Relaxed surfaces of Cs2AuZn (R3m)

Miller indices refer to the conventional cell with roughly a = 4.7 Å, c = 30.0 Å. A slab's termination, or an adsorbate's site, needn't be the most stable one. Unless it was free, the lattice is the bulk crystal's, which may come from another functional.

A (0001) slab (1 Au, 2 Cs and 1 Zn atoms), relaxed in RPBE:
4
Lattice="4.6782 0 0 -2.3391 4.0514 0 0 0 21.5708" pbc="T T F"
Cs 0 0 8.12
Au 2.339 1.35 10.785
Zn 0 2.701 10.785
Cs 0 0 13.451

A (0001) slab with H added as an adsorbate (3 Au, 6 Cs, 1 H and 3 Zn atoms), relaxed in RPBE with the first 9 atoms held:
13
Lattice="0 8.1028 0 -7.0173 4.0514 0 0 0 21.5708" pbc="T T F"
Cs 0 0 6.87
Cs -2.339 4.051 6.87
Cs -4.678 8.103 6.87
Au -2.339 1.35 9.535
Zn -4.678 2.701 9.535
Zn 0 2.701 9.535
Au -4.678 5.402 9.535
Au 0 5.402 9.535
Zn -2.339 6.752 9.535
Cs -6.921 3.996 12.293
Cs -2.436 3.996 12.293
Cs -4.678 8.214 12.293
H -4.678 2.701 13.666

A (0001) slab with H added as an adsorbate (3 Au, 6 Cs, 1 H and 3 Zn atoms), relaxed in RPBE with the first 9 atoms held:
13
Lattice="0 8.1028 0 -7.0173 4.0514 0 0 0 21.5708" pbc="T T F"
Cs 0 0 6.87
Cs -2.339 4.051 6.87
Cs -4.678 8.103 6.87
Au -2.339 1.35 9.535
Zn -4.678 2.701 9.535
Zn 0 2.701 9.535
Au -4.678 5.402 9.535
Au 0 5.402 9.535
Zn -2.339 6.752 9.535
Cs -0.118 0.068 12.311
Cs -2.339 3.915 12.311
Cs -4.56 8.171 12.311
H -2.339 1.35 13.73

A (0001) slab with CO added as an adsorbate (3 Au, 1 C, 6 Cs, 1 O and 3 Zn atoms), relaxed in RPBE with the first 9 atoms held:
14
Lattice="0 8.1028 0 -7.0173 4.0514 0 0 0 21.5708" pbc="T T F"
Cs 0 0 6.87
Cs -2.339 4.051 6.87
Cs -4.678 8.103 6.87
Au -2.339 1.35 9.535
Zn -4.678 2.701 9.535
Zn 0 2.701 9.535
Au -4.678 5.402 9.535
Au 0 5.402 9.535
Zn -2.339 6.752 9.535
Cs -2.303 4.03 12.188
Cs -7.016 4.089 12.182
Cs -4.714 8.08 12.186
C -6.995 6.713 14.788
O -7.007 6.705 15.951

A (0001) slab with CO added as an adsorbate (3 Au, 1 C, 6 Cs, 1 O and 3 Zn atoms), relaxed in RPBE with the first 9 atoms held:
14
Lattice="0 8.1028 0 -7.0173 4.0514 0 0 0 21.5708" pbc="T T F"
Cs 0 0 6.87
Cs -2.339 4.051 6.87
Cs -4.678 8.103 6.87
Au -2.339 1.35 9.535
Zn -4.678 2.701 9.535
Zn 0 2.701 9.535
Au -4.678 5.402 9.535
Au 0 5.402 9.535
Zn -2.339 6.752 9.535
Cs 0 0 12.157
Cs -2.339 4.051 12.199
Cs -4.678 8.103 12.199
C 0 0 15.719
O 0 0 16.872

A (0001) slab with CO added as an adsorbate (3 Au, 1 C, 6 Cs, 1 O and 3 Zn atoms), relaxed in RPBE with the first 9 atoms held:
14
Lattice="0 8.1028 0 -7.0173 4.0514 0 0 0 21.5708" pbc="T T F"
Cs 0 0 6.87
Cs -2.339 4.051 6.87
Cs -4.678 8.103 6.87
Au -2.339 1.35 9.535
Zn -4.678 2.701 9.535
Zn 0 2.701 9.535
Au -4.678 5.402 9.535
Au 0 5.402 9.535
Zn -2.339 6.752 9.535
Cs -2.339 4.007 12.194
Cs -4.639 8.12 12.189
Cs -0.039 8.12 12.189
C -2.339 9.392 14.8
O -2.339 9.378 15.963
